Relaxed structures: amorphous Zn44Ga38In18 oxide

A learned potential made each cell by melting and quenching, and DFT then relaxed it at 0 K.

A cell of the glass, with its volume free (Ga16In8O55Zn19), relaxed in r2SCAN+rVV10:
98
Lattice="10.7292 0 0 0 10.7292 0 0 0 10.7292" pbc="T T T"
Ga 8.399 9.913 0.034
Ga 9.516 5.314 0.103
Zn 0.255 8.054 0.22
Zn 3.286 0.528 0.317
O 0.416 6.12 0.271
O 9.744 0.482 0.433
O 6.929 0.112 0.644
In 5.346 6.627 0.636
O 3.298 6.663 0.57
O 4.297 9.694 0.634
Ga 9.033 2.25 0.672
O 9.163 8.455 0.857
O 4.981 1.83 0.981
O 2.273 3.99 1.333
O 8.367 5.537 1.531
Zn 2.997 8.59 1.453
Zn 1.753 5.925 1.711
O 6.584 7.895 1.686
O 2.009 0.103 1.777
Ga 0.227 0.453 1.868
In 4.17 3.502 1.891
O 1.281 7.974 1.974
Ga 6.446 1.389 2.133
O 7.902 2.551 2.123
Ga 8.279 7.336 2.092
Zn 5.536 9.478 2.135
O 10.532 2.254 2.169
O 5.29 5.226 2.206
Zn 1.307 3.212 3.035
In 7.191 4.495 3.054
O 4.132 8.337 3.146
O 6.332 0.042 3.393
Zn 2.823 0.47 3.413
O 3.125 2.374 3.429
Ga 0.23 8.508 3.351
O 10.51 10.284 3.44
O 5.744 2.902 3.499
O 1.343 5.149 3.523
O 9.505 7.372 3.463
Zn 9.322 2.272 3.797
Zn 5.159 6.83 3.802
O 6.924 6.273 4.207
O 8.896 4.2 4.331
In 10.3 5.712 4.535
O 0.372 2.11 4.789
Ga 4.432 2.59 4.789
Zn 3.123 8.51 4.841
O 1.114 7.883 4.882
Zn 2.593 5.269 5.122
O 2.56 10.479 5.096
Zn 0.624 0.2 5.234
Ga 6.708 0.519 5.158
O 8.04 1.773 5.189
O 3.878 6.641 5.38
O 4.984 1.108 5.74
O 3.606 3.752 5.86
Zn 8.072 3.464 6.069
O 0.934 4.9 6.109
Zn 7.464 6.407 6.052
Ga 0.544 3.068 6.326
O 9.481 6.701 6.304
O 4.486 8.97 6.333
Ga 0.036 8.076 6.382
O 10.276 9.817 6.451
O 7.363 10.126 6.452
Ga 3.823 10.662 6.745
O 7.027 4.681 7.031
Ga 4.5 7.136 7.115
O 9.74 3.652 7.246
O 1.698 2.15 7.386
O 6.406 7.414 7.404
Ga 8.838 10.315 7.514
Zn 6.062 9.343 7.69
O 2.264 10.26 7.675
O 0.964 7.464 7.845
In 3.253 3.45 7.917
O 4.274 5.421 8.01
In 0.006 5.545 7.955
O 9.709 0.968 8.333
O 5.038 0.097 8.372
Ga 5.941 4.701 8.506
Ga 2.143 8.708 8.634
Zn 9 2.767 8.709
O 3.673 7.772 8.725
In 0.968 0.682 8.842
O 5.056 3.101 8.936
O 1.749 4.651 8.936
Zn 7.682 7.211 8.912
O 8.129 9.268 8.99
O 9.126 5.997 9.167
Zn 2.959 6.08 9.478
In 5.898 1.34 9.779
O 6.469 5.892 9.842
O 7.694 2.409 9.994
O 1.106 9.461 9.957
O 2.229 1.766 10.065
O 10.055 3.524 10.441
Zn 1.339 3.468 10.486

A cell of the glass, with its volume free (Ga16In8O55Zn19), relaxed in r2SCAN+rVV10:
98
Lattice="10.6482 0 0 0 10.6482 0 0 0 10.6482" pbc="T T T"
O 9.154 2.179 0.106
O 9.396 5.176 0.326
In 4.752 8.148 0.291
In 8.034 8.867 0.401
In 5.603 4.06 0.458
O 0.988 0.226 0.826
O 1.061 3.619 0.818
O 0.334 8.171 0.788
O 3.463 9.751 0.924
O 5.974 1.927 1.047
O 3.141 1.801 1.134
Zn 0.098 1.914 1.284
O 3.843 4.604 1.409
Zn 7.864 1.741 1.588
O 8.534 10.472 1.641
Ga 2.563 3.391 1.892
Ga 8.499 5.484 1.876
O 6.946 4.519 2.023
O 8.248 7.4 1.965
O 5.261 7.409 2.208
In 1.752 9.266 2.179
In 4.435 0.718 2.254
Zn 10.163 7.487 2.529
Zn 3.983 5.96 2.788
O 2.711 7.502 2.908
O 10.029 5.643 2.982
O 5.641 9.852 2.999
O 10.387 1.317 3.13
Zn 6.979 8.179 3.251
Ga 9.413 10.399 3.277
Ga 4.259 8.541 3.443
O 7.675 2.111 3.491
O 1.941 3.445 3.594
O 0.068 9.023 3.577
O 2.992 10.179 3.699
Zn 6.718 0.522 3.959
O 4.966 1.889 3.977
In 6.318 3.729 3.991
O 7.988 9.664 4.237
O 4.596 4.881 4.31
Zn 1.096 1.864 4.352
In 0.586 4.908 4.48
O 6.911 6.978 4.747
O 8.047 4.374 4.965
Zn 8.869 2.628 5.088
O 4.402 8.333 5.264
Zn 0.201 8.168 5.439
O 0.051 3.212 5.576
Ga 2.996 9.766 5.565
Ga 8.27 6.033 5.653
O 10.121 6.372 5.737
Ga 4.531 1.867 5.771
O 1.322 0.761 5.941
O 8.753 0.937 5.938
Ga 3.718 4.907 5.922
O 1.996 5.497 5.925
Ga 5.865 7.498 6.224
Zn 7.74 9.932 6.198
O 6.1 2.72 6.267
O 1.812 8.641 6.34
O 4.099 0.258 6.503
O 3.338 3.104 6.615
O 9.618 9.179 6.646
Ga 10.32 0.235 6.657
O 4.843 5.992 6.99
O 6.343 9.09 7.122
O 7.603 6.761 7.216
In 1.176 2.6 7.259
Zn 0.811 5.838 7.424
Ga 6.75 2.972 7.96
Zn 9.084 7.983 8.021
Zn 4.891 9.815 8.093
O 10.354 1.336 8.154
Zn 2.083 8.328 8.227
Zn 3.957 2.394 8.482
O 0.345 4.205 8.508
O 7.965 4.211 8.456
O 0.4 7.313 8.591
O 7.22 1.304 8.713
Ga 4.297 6.13 8.759
O 3.936 8.013 8.92
Zn 7.313 5.966 8.993
O 5.333 3.526 9.096
O 2.714 5.318 9.055
O 1.724 9.987 9.143
O 2.177 2.272 9.188
O 4.281 0.606 9.258
Ga 8.944 1.048 9.271
Zn 9.4 3.827 9.645
O 9.264 9.901 9.587
O 8.462 7.352 9.72
Ga 1.716 4 9.799
O 5.618 6.111 10.092
Zn 5.997 0.748 10.164
Ga 0.311 9.635 10.23
Ga 2.662 0.537 10.318
Zn 10.303 6.665 10.255
O 6.211 9.48 10.38

A cell of the glass, with its volume free (Ga16In8O55Zn19), relaxed in r2SCAN+rVV10:
98
Lattice="10.6809 0 0 0 10.6809 0 0 0 10.6809" pbc="T T T"
O 7.513 4.566 0.055
Zn 8.195 10.57 0.22
O 2.392 4.899 0.527
O 10.504 8.629 0.45
O 6.94 1.384 0.63
O 2.535 8.176 0.78
O 4.186 0.032 0.868
Zn 0.515 5.007 1.108
In 8.323 2.978 1.19
Zn 0.341 1.364 1.282
O 5.282 6.791 1.371
Zn 6.679 8.037 1.402
O 5.003 3.482 1.691
O 9.449 0.148 1.76
Ga 5.649 0.681 1.798
O 10.332 3.207 1.784
Zn 3.235 4.092 2.13
Ga 9.973 9.05 2.145
O 8.55 7.789 2.182
In 3.041 9.596 2.178
O 1.666 0.429 2.389
O 6.301 9.704 2.401
O 0.053 5.733 3.011
O 7.771 2.527 3.144
Zn 4.565 6.877 3.111
O 3.08 5.656 3.35
O 5.046 1.341 3.435
Zn 5.948 3.161 3.389
Zn 8.718 0.929 3.496
O 2.001 3.203 3.736
Zn 0.038 3.838 3.658
In 8.832 6.422 3.7
O 3.214 8.264 3.704
O 0.25 8.644 3.679
Zn 1.516 6.941 3.781
Ga 1.673 1.379 3.941
O 6.352 7.323 4.05
Ga 6.68 9.158 4.137
O 10.518 1.257 4.401
O 8.337 9.94 4.441
O 7.776 4.971 4.654
O 5.043 4.034 4.859
Ga 4.635 0.694 5.081
Ga 9.862 9.124 5.131
O 2.769 0.608 5.197
In 2.996 4.593 5.156
Zn 6.024 5.813 5.255
O 5.406 9.727 5.346
O 10.108 3.763 5.546
Zn 4.066 8.345 5.479
O 9.245 7.415 5.571
O 1.43 5.948 5.752
Ga 10.135 1.904 6.079
Ga 8.236 4.097 6.238
O 4.314 6.548 6.275
O 5.148 1.657 6.546
O 10.418 10.1 6.56
Ga 5.195 3.49 6.735
O 2.662 8.788 6.741
O 8.412 2.216 6.757
Zn 0.369 4.822 6.931
O 6.53 4.746 6.978
In 1.898 0.028 7.058
O 3.401 3.885 7.107
Zn 2.366 6.882 7.129
O 0.8 1.763 7.292
Ga 8.683 7.055 7.289
O 6.976 7.589 7.628
O 9.033 5.23 7.654
Zn 5.415 6.319 7.955
Ga 5.045 1.216 8.404
Ga 10.095 9.691 8.362
O 6.502 0.019 8.543
O 3.525 0.143 8.488
Ga 7.886 1.581 8.488
Zn 3.53 8.897 8.504
O 6.355 2.634 8.619
O 9.678 7.92 8.554
O 0.729 4.221 8.67
Ga 6.545 8.895 8.898
O 1.152 9.793 8.989
Zn 0.207 2.289 9.055
O 2.279 7.105 9.052
O 9.087 0.286 9.159
In 2.702 4.002 9.182
O 4.967 7.991 9.266
O 4.579 5.189 9.366
Ga 9.012 4.633 9.489
O 4.042 2.429 9.636
O 9.066 2.774 9.599
Ga 1.283 8.298 10.102
Zn 2.977 0.913 10.347
In 5.652 3.654 10.395
O 1.367 1.849 10.461
Zn 9.061 7.448 10.541
O 7.57 8.738 10.451
O 9.927 5.776 10.564
In 3.771 6.645 10.677

A cell of the glass, with its volume free (Ga16In8O55Zn19), relaxed in r2SCAN+rVV10:
98
Lattice="10.6532 0 0 0 10.6532 0 0 0 10.6532" pbc="T T T"
O 2.58 2.09 0.063
O 0.663 10.574 0.234
O 8.018 0.355 0.321
O 5.609 2.02 0.263
O 7.34 7.788 0.313
Zn 0.477 6.451 0.464
O 9.252 6.03 0.699
Zn 2.27 9.443 0.665
O 4.046 4.207 0.842
Ga 4.718 5.919 0.799
O 6.556 5.382 0.91
O 8.54 3.129 0.998
Zn 2.098 3.858 1.182
O 1.808 7.763 1.321
Zn 1.348 1.16 1.54
O 5.204 9.427 1.492
Zn 4.86 0.683 1.719
In 6.288 3.491 1.722
Ga 7.858 6.577 1.823
O 2.982 0.178 2.14
O 1.12 5.344 2.145
In 8.198 1.103 2.204
O 0.982 2.756 2.387
In 9.95 4.164 2.359
O 4.504 6.593 2.531
O 6.198 1.642 2.867
Ga 1.553 6.949 2.93
Ga 5.332 8.248 2.891
O 7.087 7.723 3.13
O 9.284 10.315 3.185
O 8.464 5.496 3.318
O 9.116 2.416 3.514
O 5.505 4.124 3.612
O 10.542 7.469 3.654
Zn 8.625 8.757 3.916
Ga 4.154 5.404 4.092
In 3.077 0.068 4.208
Zn 1.49 3.084 4.238
O 4.732 9.243 4.299
O 2.672 6.737 4.406
Zn 10.125 0.697 4.547
O 10.542 4.323 4.601
O 1.37 1.182 4.75
Ga 5.65 2.704 4.804
Ga 9.71 6.089 4.796
O 2.96 4.136 4.889
Zn 7.061 6.257 4.923
Ga 8.93 3.288 5.122
Zn 0.651 8.331 5.243
O 4.495 1.285 5.279
O 5.214 6.312 5.409
O 8.483 7.574 5.445
O 2.263 9.326 5.567
O 7.263 2.404 5.692
Zn 5.741 10.36 5.688
In 3.847 7.933 5.854
O 8.321 4.893 5.958
Zn 1.848 5.353 5.953
O 7.575 10.165 5.981
O 0.352 6.626 6.135
O 10.254 9.716 6.078
O 9.667 1.89 6.248
O 5.118 3.685 6.529
Zn 1.198 0.04 6.556
Zn 3.704 2.306 6.973
Ga 8.736 8.834 6.961
O 4.694 9.416 7.03
Ga 8.232 0.919 7.05
O 3.268 6.518 7.345
In 7.157 3.827 7.442
O 0.918 4.351 7.439
Zn 0.32 2.57 7.494
Ga 4.594 5.229 7.511
O 1.965 1.412 7.584
In 10.266 5.967 7.949
O 8.81 7.4 8.215
O 8.773 10.223 8.269
O 7.389 1.963 8.388
O 6.211 5.442 8.389
Ga 4.252 10.313 8.535
O 4.514 1.48 8.559
O 3.62 4.093 8.732
O 8.813 4.53 8.832
Zn 1.853 4.646 9.147
Zn 2.852 7.548 9.069
O 10.256 1.874 9.211
O 1.191 6.575 9.297
O 2.85 9.503 9.406
Zn 1.525 1.057 9.467
O 5.855 10.017 9.453
In 7.727 6.242 9.639
Ga 6.747 0.96 9.788
Zn 9.627 10.648 9.919
Ga 4.112 2.756 9.962
Ga 9.594 3.356 10.091
O 4.527 7.244 10.196
O 0.548 4.195 10.519
Ga 5.784 8.621 10.603
